Relaxed structures from a DFT study of S substituting for Si at the coincidence interface of C54 TiSi2(001) with Ta-terminated WC-type TaN(0001)

They can include metastable forms and reference structures, such as a clean host or a free molecule. Learned potentials proposed many of the starting structures, and made any amorphous part.

A slab (N57SSi83Ta76Ti42), relaxed in r2SCAN with the first 59 atoms held:
259
Lattice="11.873 4.1324 0 2.3153 12.3972 0 0 0 34.83" pbc="T T F"
N 11.844 4.145 13.745
N 8.96 4.377 13.738
N 6.085 4.59 13.733
N 10.556 6.762 13.746
N 7.686 6.989 13.722
N 4.837 7.207 13.717
N 1.982 7.398 13.747
N 12.201 9.172 13.735
N 6.466 9.595 13.705
N 3.54 9.807 13.711
N 9.671 14.342 13.713
N 4.454 2.196 13.775
N 1.575 2.393 13.783
N 3.201 4.788 13.755
N 9.325 9.377 13.777
N 10.945 11.767 13.788
N 8.063 11.978 13.762
N 5.159 12.203 13.761
N 12.563 14.166 13.763
Ta 7.452 3.585 15.12
Ta 4.952 8.907 15.101
Ta 4.6 3.892 15.247
Ta 1.677 4.059 15.21
Ta 11.893 5.793 15.221
Ta 8.993 6.063 15.205
Ta 6.201 6.26 15.228
Ta 3.402 6.442 15.21
Ta 10.73 8.451 15.205
Ta 7.803 8.623 15.22
Ta 2.095 9.028 15.248
Ta 12.369 10.837 15.216
Ta 6.556 11.261 15.179
Ta 3.634 11.432 15.209
Ta 11.091 13.462 15.218
Ta 8.157 13.649 15.183
Ta 2.965 1.464 15.34
Ta 9.436 11.041 15.331
Ta 12.641 15.888 15.252
Si 10.111 5.504 17.448
Si 2.297 7.098 17.423
Si 11.968 9.564 17.449
Si 7.32 9.838 17.435
Si 5.025 10.939 17.399
Si 9.688 13.972 17.405
Si 5.088 2.686 17.46
Si 5.08 5.472 17.479
Si 7.348 7.04 17.46
Si 12.4 7.008 17.458
Ti 7.539 4.386 17.619
Ti 4.884 8.118 17.614
Si 2.646 9.87 17.597
Si 12.076 15.005 17.581
Ti 2.792 4.176 17.679
Ti 9.619 8.371 17.657
Ti 11.904 12.332 17.666
Ti 2.766 12.532 17.655
Ti 7.364 12.45 17.655
Si 2.771 1.491 17.88
Si 9.625 11.016 17.877
Ta 2.973 1.469 6.51
Ta 7.47 3.642 6.503
Ta 4.588 3.86 6.507
Ta 1.707 4.078 6.51
Ta 11.966 5.819 6.509
Ta 9.086 6.036 6.504
Ta 6.204 6.253 6.501
Ta 3.323 6.47 6.504
Ta 10.701 8.429 6.508
Ta 7.821 8.647 6.503
Ta 4.939 8.864 6.5
Ta 2.058 9.081 6.504
Ta 12.316 10.82 6.508
Ta 9.436 11.039 6.509
Ta 6.555 11.258 6.506
Ta 3.674 11.475 6.506
Ta 11.05 13.43 6.507
Ta 8.169 13.648 6.508
Ta 12.666 15.823 6.506
N 4.471 2.192 7.983
N 1.591 2.411 7.985
N 11.849 4.152 7.981
N 8.969 4.368 7.977
N 6.086 4.585 7.976
N 3.206 4.802 7.981
N 10.585 6.762 7.981
N 7.704 6.979 7.975
N 4.822 7.195 7.974
N 1.941 7.413 7.979
N 12.2 9.153 7.983
N 9.32 9.373 7.981
N 6.439 9.59 7.975
N 3.556 9.807 7.976
N 10.934 11.763 7.983
N 8.055 11.981 7.982
N 5.172 12.2 7.981
N 12.549 14.155 7.979
N 9.668 14.371 7.98
Ta 2.971 1.469 9.411
Ta 7.468 3.642 9.397
Ta 4.586 3.859 9.404
Ta 1.707 4.077 9.408
Ta 11.964 5.819 9.407
Ta 9.084 6.036 9.399
Ta 6.204 6.253 9.395
Ta 3.322 6.469 9.399
Ta 10.7 8.429 9.405
Ta 7.821 8.647 9.398
Ta 4.939 8.864 9.392
Ta 2.058 9.08 9.4
Ta 12.316 10.82 9.406
Ta 9.436 11.039 9.409
Ta 6.554 11.258 9.401
Ta 3.672 11.475 9.402
Ta 11.05 13.429 9.404
Ta 8.168 13.647 9.404
Ta 12.665 15.823 9.402
N 4.823 7.195 10.845
N 6.442 9.592 10.847
N 3.555 9.808 10.849
N 4.466 2.191 10.867
N 1.59 2.409 10.869
N 11.846 4.152 10.86
N 8.968 4.368 10.852
N 6.084 4.584 10.852
N 3.205 4.799 10.859
N 10.582 6.762 10.859
N 7.703 6.98 10.851
N 1.944 7.412 10.858
N 12.2 9.154 10.862
N 9.322 9.376 10.861
N 10.935 11.761 10.864
N 8.057 11.98 10.861
N 5.171 12.204 10.863
N 12.551 14.155 10.859
N 9.668 14.368 10.854
Ta 2.965 1.468 12.335
Ta 7.467 3.639 12.291
Ta 4.583 3.855 12.313
Ta 1.704 4.075 12.317
Ta 11.957 5.819 12.316
Ta 9.082 6.037 12.303
Ta 6.201 6.252 12.294
Ta 3.327 6.464 12.304
Ta 10.699 8.433 12.312
Ta 7.825 8.654 12.299
Ta 4.942 8.866 12.281
Ta 2.059 9.081 12.308
Ta 12.321 10.821 12.314
Ta 9.443 11.039 12.332
Ta 6.557 11.261 12.303
Ta 3.67 11.477 12.304
Ta 11.054 13.424 12.311
Ta 8.168 13.643 12.307
Ta 12.662 15.821 12.311
Ti 3.794 6.252 19.625
Ti 8.616 6.259 19.615
Si 8.684 3.515 19.701
Si 10.973 4.833 19.719
Si 1.407 4.878 19.692
Si 6.185 4.856 19.693
Si 11.001 7.624 19.671
Si 6.232 7.659 19.702
Si 3.723 8.987 19.709
Ti 6.153 10.377 19.705
Si 13.292 11.801 19.724
Ti 8.562 14.523 19.715
Ti 1.461 2.143 19.802
Si 3.915 3.484 19.786
Si 8.485 9.029 19.773
Ti 10.944 10.355 19.792
Si 3.851 11.774 19.795
Si 8.53 11.793 19.83
Si 6.189 13.103 19.836
Si 10.862 13.121 19.797
Ti 13.296 14.517 19.772
Si 8.548 4.882 21.823
Ti 10.97 6.255 21.849
Si 3.855 7.626 21.846
Si 8.605 7.63 21.84
Si 1.463 0.715 21.896
Ti 3.855 2.129 21.921
Si 1.508 3.547 21.891
Si 6.265 3.533 21.865
Si 3.786 4.886 21.856
Ti 1.438 6.25 21.863
Ti 6.193 6.255 21.861
Si 6.117 8.973 21.872
Si 10.896 8.957 21.883
Ti 3.798 10.356 21.888
Ti 8.539 10.374 21.915
Si 6.197 11.744 21.918
Si 10.938 11.774 21.883
Si 13.275 13.122 21.874
Si 8.509 13.151 21.905
Ti 10.915 14.545 21.87
Si 13.329 15.906 21.877
Si 0.306 1.45 23.97
Si 2.616 2.825 24.024
Si 7.373 2.806 24.003
Ti 5.024 4.199 23.995
Ti 9.785 4.196 23.974
Si 2.679 5.594 24.026
Si 7.432 5.565 23.985
Si 9.726 6.927 23.983
Si 4.966 6.95 24.036
Ti 2.615 8.3 23.994
Ti 7.38 8.314 23.993
Ti 12.137 8.323 23.998
Si 9.786 9.689 24.005
Si 2.58 11.032 24.006
Si 7.319 11.049 24.038
Si 12.092 11.06 23.966
Ti 4.963 12.437 24.038
Ti 9.738 12.451 24.003
Si 7.385 13.828 24.026
Si 12.128 13.836 23.963
Si 5.023 9.691 24.055
Si 2.715 1.476 26.139
Si 5.05 2.785 26.122
Si 9.852 5.559 26.11
Si 7.373 6.919 26.115
Si 12.154 6.929 26.107
Si 2.635 9.703 26.127
Si 12.095 9.717 26.093
Si 9.695 11.062 26.123
Ti 12.088 12.44 26.078
Ti 2.609 12.485 26.09
Si 9.79 13.829 26.136
Si 12.132 15.164 26.084
Ti 2.663 4.199 26.203
Ti 7.436 4.187 26.182
Si 5.054 5.569 26.153
Si 2.548 6.993 26.213
Ti 9.737 8.308 26.169
Si 7.364 9.699 26.152
Si 4.872 11.063 26.22
Ti 7.354 12.45 26.185
Ti 4.984 8.318 26.286
Si 8.818 3.429 28.216
Si 1.301 5.094 28.2
Ti 3.78 6.22 28.244
Ti 8.684 6.203 28.217
Si 11.113 7.598 28.202
Ti 10.894 10.359 28.25
Si 10.933 13.099 28.242
Ti 13.351 14.518 28.232
Ti 1.522 2.223 28.256
Si 4.059 3.372 28.259
Si 6.104 4.905 28.277
Si 11.02 4.908 28.275
Si 6.576 7.507 28.326
Si 8.477 9.123 28.287
Ti 6.124 10.407 28.256
Si 8.681 11.754 28.253
Si 13.23 11.877 28.343
Si 5.97 13.106 28.278
Ti 8.613 14.502 28.252
Si 3.668 11.93 28.418
S 4.738 8.421 28.966

A slab (N57Si84Ta76Ti42), relaxed in r2SCAN with the first 59 atoms held:
259
Lattice="11.873 4.1324 0 2.3153 12.3972 0 0 0 34.83" pbc="T T F"
N 11.844 4.145 13.745
N 8.96 4.377 13.738
N 6.085 4.59 13.733
N 10.556 6.762 13.746
N 7.686 6.989 13.722
N 4.837 7.207 13.717
N 1.982 7.398 13.747
N 12.201 9.172 13.735
N 6.466 9.595 13.705
N 3.54 9.807 13.711
N 9.671 14.342 13.713
N 4.454 2.196 13.775
N 1.575 2.393 13.783
N 3.201 4.788 13.755
N 9.325 9.377 13.777
N 10.945 11.767 13.788
N 8.063 11.978 13.762
N 5.159 12.203 13.761
N 12.563 14.166 13.763
Ta 7.452 3.585 15.12
Ta 4.952 8.907 15.101
Ta 4.6 3.892 15.247
Ta 1.677 4.059 15.21
Ta 11.893 5.793 15.221
Ta 8.993 6.063 15.205
Ta 6.201 6.26 15.228
Ta 3.402 6.442 15.21
Ta 10.73 8.451 15.205
Ta 7.803 8.623 15.22
Ta 2.095 9.028 15.248
Ta 12.369 10.837 15.216
Ta 6.556 11.261 15.179
Ta 3.634 11.432 15.209
Ta 11.091 13.462 15.218
Ta 8.157 13.649 15.183
Ta 2.965 1.464 15.34
Ta 9.436 11.041 15.331
Ta 12.641 15.888 15.252
Si 10.111 5.504 17.448
Si 2.297 7.098 17.423
Si 11.968 9.564 17.449
Si 7.32 9.838 17.435
Si 5.025 10.939 17.399
Si 9.688 13.972 17.405
Si 5.088 2.686 17.46
Si 5.08 5.472 17.479
Si 7.348 7.04 17.46
Si 12.4 7.008 17.458
Ti 7.539 4.386 17.619
Ti 4.884 8.118 17.614
Si 2.646 9.87 17.597
Si 12.076 15.005 17.581
Ti 2.792 4.176 17.679
Ti 9.619 8.371 17.657
Ti 11.904 12.332 17.666
Ti 2.766 12.532 17.655
Ti 7.364 12.45 17.655
Si 2.771 1.491 17.88
Si 9.625 11.016 17.877
Ta 2.973 1.469 6.51
Ta 7.47 3.642 6.503
Ta 4.588 3.86 6.507
Ta 1.707 4.078 6.51
Ta 11.966 5.819 6.509
Ta 9.086 6.036 6.504
Ta 6.204 6.253 6.501
Ta 3.323 6.47 6.504
Ta 10.701 8.429 6.508
Ta 7.821 8.647 6.503
Ta 4.939 8.864 6.5
Ta 2.058 9.081 6.504
Ta 12.316 10.82 6.508
Ta 9.436 11.039 6.509
Ta 6.555 11.258 6.506
Ta 3.674 11.475 6.505
Ta 11.05 13.43 6.507
Ta 8.169 13.648 6.508
Ta 12.666 15.823 6.506
N 4.471 2.192 7.983
N 1.591 2.411 7.985
N 11.849 4.152 7.981
N 8.969 4.368 7.977
N 6.086 4.585 7.976
N 3.206 4.802 7.981
N 10.585 6.762 7.981
N 7.704 6.979 7.975
N 4.822 7.195 7.974
N 1.941 7.413 7.979
N 12.2 9.153 7.983
N 9.32 9.373 7.981
N 6.439 9.59 7.975
N 3.556 9.807 7.976
N 10.934 11.763 7.983
N 8.055 11.981 7.982
N 5.172 12.2 7.981
N 12.549 14.155 7.979
N 9.668 14.371 7.98
Ta 2.971 1.469 9.411
Ta 7.468 3.642 9.397
Ta 4.586 3.859 9.404
Ta 1.707 4.077 9.408
Ta 11.964 5.819 9.407
Ta 9.084 6.036 9.399
Ta 6.204 6.253 9.395
Ta 3.322 6.469 9.399
Ta 10.7 8.429 9.405
Ta 7.821 8.647 9.398
Ta 4.939 8.864 9.392
Ta 2.058 9.08 9.4
Ta 12.316 10.82 9.406
Ta 9.436 11.039 9.409
Ta 6.554 11.258 9.401
Ta 3.672 11.475 9.401
Ta 11.05 13.429 9.404
Ta 8.168 13.647 9.404
Ta 12.665 15.823 9.402
N 4.823 7.195 10.845
N 6.442 9.592 10.847
N 3.555 9.808 10.849
N 4.466 2.191 10.867
N 1.59 2.409 10.869
N 11.846 4.152 10.86
N 8.968 4.368 10.852
N 6.084 4.584 10.852
N 3.205 4.799 10.859
N 10.582 6.762 10.859
N 7.703 6.98 10.851
N 1.944 7.412 10.858
N 12.2 9.154 10.862
N 9.322 9.376 10.861
N 10.935 11.761 10.864
N 8.057 11.98 10.861
N 5.171 12.204 10.863
N 12.551 14.155 10.859
N 9.668 14.368 10.854
Ta 2.965 1.468 12.334
Ta 7.467 3.639 12.291
Ta 4.583 3.855 12.313
Ta 1.704 4.075 12.317
Ta 11.957 5.819 12.316
Ta 9.082 6.037 12.303
Ta 6.2 6.252 12.294
Ta 3.327 6.464 12.304
Ta 10.699 8.433 12.312
Ta 7.825 8.654 12.299
Ta 4.942 8.866 12.281
Ta 2.059 9.081 12.308
Ta 12.321 10.821 12.314
Ta 9.443 11.039 12.332
Ta 6.557 11.261 12.303
Ta 3.67 11.477 12.304
Ta 11.054 13.424 12.311
Ta 8.168 13.643 12.307
Ta 12.662 15.821 12.311
Ti 3.793 6.25 19.621
Ti 8.615 6.258 19.618
Si 8.685 3.513 19.703
Si 10.974 4.841 19.719
Si 1.405 4.876 19.695
Si 6.184 4.851 19.689
Si 11.002 7.627 19.678
Si 6.231 7.657 19.695
Si 3.724 8.988 19.704
Ti 6.153 10.377 19.7
Si 13.292 11.8 19.723
Ti 8.565 14.522 19.713
Ti 1.463 2.147 19.803
Si 3.918 3.48 19.78
Si 8.487 9.026 19.773
Ti 10.942 10.355 19.8
Si 3.853 11.779 19.791
Si 8.53 11.791 19.83
Si 6.193 13.107 19.832
Si 10.863 13.121 19.803
Ti 13.298 14.518 19.774
Si 3.786 4.88 21.847
Si 8.551 4.88 21.829
Ti 6.199 6.249 21.845
Si 3.849 7.624 21.833
Si 8.613 7.628 21.844
Si 1.456 0.723 21.894
Ti 3.849 2.131 21.916
Si 1.505 3.547 21.902
Si 6.27 3.533 21.861
Ti 1.435 6.251 21.865
Ti 10.967 6.255 21.859
Si 6.128 8.969 21.855
Si 10.896 8.956 21.9
Ti 3.798 10.358 21.876
Ti 8.551 10.369 21.916
Si 6.197 11.744 21.9
Si 10.944 11.776 21.896
Si 13.273 13.121 21.875
Si 8.517 13.151 21.905
Ti 10.918 14.545 21.879
Si 13.317 15.913 21.875
Si 0.313 1.454 23.98
Si 2.611 2.81 24.042
Si 7.371 2.807 24.013
Ti 5.021 4.193 23.989
Ti 9.781 4.197 23.987
Si 2.671 5.57 24.012
Si 7.435 5.572 23.98
Si 4.965 6.931 23.98
Si 9.727 6.932 24.009
Ti 2.619 8.304 23.989
Ti 7.378 8.31 23.987
Ti 12.136 8.317 24.023
Si 5.026 9.695 24.011
Si 9.79 9.692 24.041
Si 12.087 11.049 23.984
Si 2.578 11.068 23.975
Si 7.329 11.055 24.004
Ti 9.733 12.448 24.019
Ti 4.982 12.452 24.016
Si 7.386 13.843 24.004
Si 12.136 13.831 23.975
Si 5.053 2.783 26.12
Si 5.035 5.582 26.117
Si 9.845 5.552 26.138
Si 7.365 6.923 26.118
Si 12.172 6.908 26.13
Si 2.557 6.95 26.139
Si 2.62 9.729 26.106
Si 7.347 9.72 26.119
Si 12.1 9.725 26.131
Ti 7.358 12.449 26.121
Ti 12.095 12.442 26.106
Ti 2.622 12.458 26.104
Si 12.097 15.171 26.106
Si 2.735 1.43 26.166
Ti 2.65 4.197 26.228
Ti 7.419 4.2 26.184
Ti 4.982 8.304 26.182
Ti 9.75 8.304 26.227
Si 4.924 11.059 26.155
Si 9.665 11.071 26.167
Si 9.792 13.84 26.156
Si 8.772 3.48 28.226
Ti 8.63 6.245 28.218
Ti 3.771 6.258 28.221
Si 3.631 9.023 28.226
Ti 1.551 2.135 28.269
Si 4.036 3.38 28.258
Si 11.015 4.828 28.303
Si 1.251 5.001 28.267
Si 6.045 4.952 28.271
Si 11.149 7.5 28.266
Si 6.354 7.551 28.272
Si 8.364 9.122 28.257
Ti 6.098 10.364 28.276
Ti 10.849 10.367 28.27
Si 3.764 11.83 28.291
Si 8.479 11.835 28.332
Si 13.263 11.804 28.302
Si 6.236 13.065 28.331
Si 10.946 13.07 28.291
Ti 8.618 14.536 28.275
Ti 13.294 14.515 28.286

A slab (N57SSi83Ta76Ti42), relaxed in r2SCAN with the first 59 atoms held:
259
Lattice="11.873 4.1324 0 2.3153 12.3972 0 0 0 34.83" pbc="T T F"
N 11.844 4.145 13.745
N 8.96 4.377 13.738
N 6.085 4.59 13.733
N 10.556 6.762 13.746
N 7.686 6.989 13.722
N 4.837 7.207 13.717
N 1.982 7.398 13.747
N 12.201 9.172 13.735
N 6.466 9.595 13.705
N 3.54 9.807 13.711
N 9.671 14.342 13.713
N 4.454 2.196 13.775
N 1.575 2.393 13.783
N 3.201 4.788 13.755
N 9.325 9.377 13.777
N 10.945 11.767 13.788
N 8.063 11.978 13.762
N 5.159 12.203 13.761
N 12.563 14.166 13.763
Ta 7.452 3.585 15.12
Ta 4.952 8.907 15.101
Ta 4.6 3.892 15.247
Ta 1.677 4.059 15.21
Ta 11.893 5.793 15.221
Ta 8.993 6.063 15.205
Ta 6.201 6.26 15.228
Ta 3.402 6.442 15.21
Ta 10.73 8.451 15.205
Ta 7.803 8.623 15.22
Ta 2.095 9.028 15.248
Ta 12.369 10.837 15.216
Ta 6.556 11.261 15.179
Ta 3.634 11.432 15.209
Ta 11.091 13.462 15.218
Ta 8.157 13.649 15.183
Ta 2.965 1.464 15.34
Ta 9.436 11.041 15.331
Ta 12.641 15.888 15.252
Si 10.111 5.504 17.448
Si 2.297 7.098 17.423
Si 11.968 9.564 17.449
Si 7.32 9.838 17.435
Si 5.025 10.939 17.399
Si 9.688 13.972 17.405
Si 5.088 2.686 17.46
Si 5.08 5.472 17.479
Si 7.348 7.04 17.46
Si 12.4 7.008 17.458
Ti 7.539 4.386 17.619
Ti 4.884 8.118 17.614
Si 2.646 9.87 17.597
Si 12.076 15.005 17.581
Ti 2.792 4.176 17.679
Ti 9.619 8.371 17.657
Ti 11.904 12.332 17.666
Ti 2.766 12.532 17.655
Ti 7.364 12.45 17.655
Si 2.771 1.491 17.88
Si 9.625 11.016 17.877
Ta 2.973 1.469 6.51
Ta 7.47 3.642 6.503
Ta 4.588 3.86 6.507
Ta 1.707 4.078 6.51
Ta 11.966 5.819 6.509
Ta 9.086 6.036 6.504
Ta 6.204 6.253 6.501
Ta 3.323 6.47 6.504
Ta 10.701 8.429 6.508
Ta 7.821 8.647 6.503
Ta 4.939 8.864 6.5
Ta 2.058 9.081 6.504
Ta 12.316 10.82 6.508
Ta 9.436 11.039 6.509
Ta 6.555 11.258 6.506
Ta 3.674 11.475 6.506
Ta 11.05 13.43 6.507
Ta 8.169 13.648 6.508
Ta 12.666 15.823 6.506
N 4.471 2.192 7.983
N 1.591 2.411 7.985
N 11.849 4.152 7.981
N 8.969 4.368 7.977
N 6.086 4.585 7.976
N 3.206 4.802 7.981
N 10.585 6.762 7.981
N 7.704 6.979 7.975
N 4.822 7.195 7.974
N 1.941 7.413 7.979
N 12.2 9.153 7.983
N 9.32 9.373 7.981
N 6.439 9.59 7.975
N 3.556 9.807 7.976
N 10.934 11.763 7.983
N 8.055 11.981 7.982
N 5.172 12.2 7.981
N 12.549 14.155 7.979
N 9.668 14.371 7.98
Ta 2.971 1.469 9.411
Ta 7.468 3.642 9.397
Ta 4.586 3.859 9.404
Ta 1.706 4.077 9.408
Ta 11.964 5.819 9.407
Ta 9.084 6.036 9.399
Ta 6.204 6.253 9.395
Ta 3.322 6.469 9.399
Ta 10.7 8.429 9.405
Ta 7.821 8.647 9.398
Ta 4.939 8.864 9.392
Ta 2.058 9.08 9.4
Ta 12.316 10.82 9.406
Ta 9.436 11.039 9.409
Ta 6.554 11.258 9.401
Ta 3.672 11.475 9.402
Ta 11.05 13.429 9.404
Ta 8.168 13.647 9.404
Ta 12.665 15.823 9.402
N 4.823 7.195 10.845
N 6.442 9.592 10.847
N 3.555 9.808 10.849
N 4.466 2.191 10.867
N 1.59 2.409 10.869
N 11.846 4.152 10.86
N 8.968 4.368 10.852
N 6.084 4.584 10.852
N 3.205 4.799 10.859
N 10.582 6.762 10.859
N 7.703 6.98 10.851
N 1.944 7.412 10.858
N 12.2 9.154 10.862
N 9.322 9.376 10.861
N 10.935 11.761 10.864
N 8.057 11.98 10.861
N 5.171 12.204 10.863
N 12.551 14.155 10.859
N 9.668 14.368 10.855
Ta 2.965 1.468 12.335
Ta 7.467 3.639 12.291
Ta 4.583 3.856 12.313
Ta 1.704 4.075 12.317
Ta 11.957 5.819 12.316
Ta 9.082 6.037 12.303
Ta 6.2 6.252 12.294
Ta 3.327 6.464 12.304
Ta 10.699 8.433 12.312
Ta 7.825 8.654 12.299
Ta 4.942 8.866 12.281
Ta 2.059 9.081 12.308
Ta 12.321 10.821 12.314
Ta 9.443 11.039 12.332
Ta 6.557 11.261 12.303
Ta 3.67 11.477 12.304
Ta 11.054 13.424 12.311
Ta 8.168 13.643 12.307
Ta 12.662 15.821 12.311
Ti 3.792 6.249 19.621
Ti 8.611 6.255 19.62
Si 8.684 3.511 19.708
Si 6.182 4.845 19.688
Si 10.969 4.837 19.72
Si 1.406 4.874 19.693
Si 10.999 7.621 19.673
Si 6.228 7.658 19.692
Si 3.729 8.992 19.704
Ti 6.156 10.382 19.7
Si 13.294 11.805 19.721
Ti 8.563 14.524 19.712
Ti 1.458 2.144 19.802
Si 3.917 3.477 19.788
Si 8.491 9.031 19.769
Ti 10.947 10.357 19.792
Si 3.856 11.783 19.794
Si 8.535 11.801 19.827
Si 6.189 13.111 19.838
Si 10.866 13.129 19.803
Ti 13.302 14.521 19.776
Si 3.788 4.876 21.849
Si 8.547 4.875 21.834
Ti 6.203 6.244 21.836
Si 3.851 7.625 21.823
Si 8.604 7.631 21.834
Si 1.447 0.725 21.905
Ti 3.852 2.126 21.938
Si 1.507 3.544 21.899
Si 6.269 3.531 21.871
Ti 1.441 6.249 21.858
Ti 10.971 6.249 21.857
Si 10.912 8.95 21.869
Si 6.131 8.973 21.852
Ti 3.789 10.367 21.877
Ti 8.537 10.383 21.903
Si 6.198 11.748 21.911
Si 10.943 11.772 21.885
Si 13.272 13.123 21.876
Si 8.503 13.157 21.91
Ti 10.914 14.543 21.89
Si 13.323 15.91 21.89
Si 0.308 1.442 24.022
Si 2.595 2.823 24.039
Si 7.359 2.799 24.037
Ti 5.01 4.177 23.999
Ti 9.771 4.186 23.995
Si 2.659 5.56 24.019
Si 7.418 5.566 24.007
Si 4.968 6.914 23.95
Si 9.721 6.916 23.968
Ti 2.636 8.313 23.979
Ti 7.383 8.315 23.995
Ti 12.121 8.311 24.008
Si 5.033 9.715 23.973
Si 9.788 9.685 23.962
Si 2.58 11.074 24.023
Si 12.106 11.063 23.979
Ti 4.98 12.457 24.022
Ti 9.745 12.471 23.997
Si 12.154 13.842 23.977
Si 7.34 11.076 24.052
Si 7.387 13.829 24.06
Si 9.749 11.003 26.008
Si 2.636 1.46 26.132
Si 4.98 5.588 26.106
Si 9.765 5.58 26.114
Si 2.558 6.952 26.127
Si 12.053 6.956 26.146
Ti 5.007 8.306 26.079
Ti 9.739 8.301 26.108
Si 2.704 9.675 26.126
Si 7.439 9.682 26.145
Si 12.087 9.747 26.124
Si 5.043 11.041 26.134
Ti 12.122 12.451 26.106
Si 12.146 15.175 26.114
Si 5.04 2.804 26.159
Ti 7.401 4.185 26.209
Si 7.306 6.933 26.159
Ti 2.63 12.449 26.225
Si 9.846 13.852 26.171
Ti 2.591 4.198 26.251
Ti 7.402 12.455 26.284
Ti 1.369 2.173 28.231
Si 8.778 3.268 28.244
Si 10.755 4.923 28.238
Ti 8.469 6.11 28.248
Ti 3.728 6.256 28.247
Ti 6.383 10.481 28.24
Ti 10.701 10.498 28.206
Ti 8.577 14.406 28.236
Ti 13.46 14.574 28.238
Si 4.071 3.453 28.313
Si 1.135 5.013 28.278
Si 5.998 5.065 28.256
Si 10.905 7.633 28.331
Si 1.445 7.658 28.296
Si 6.15 7.776 28.329
Si 3.883 8.956 28.277
Si 4.049 11.589 28.301
Si 5.881 13.304 28.283
Si 8.686 8.654 28.465
Si 11.294 13.105 28.477
S 8.42 11.926 28.567
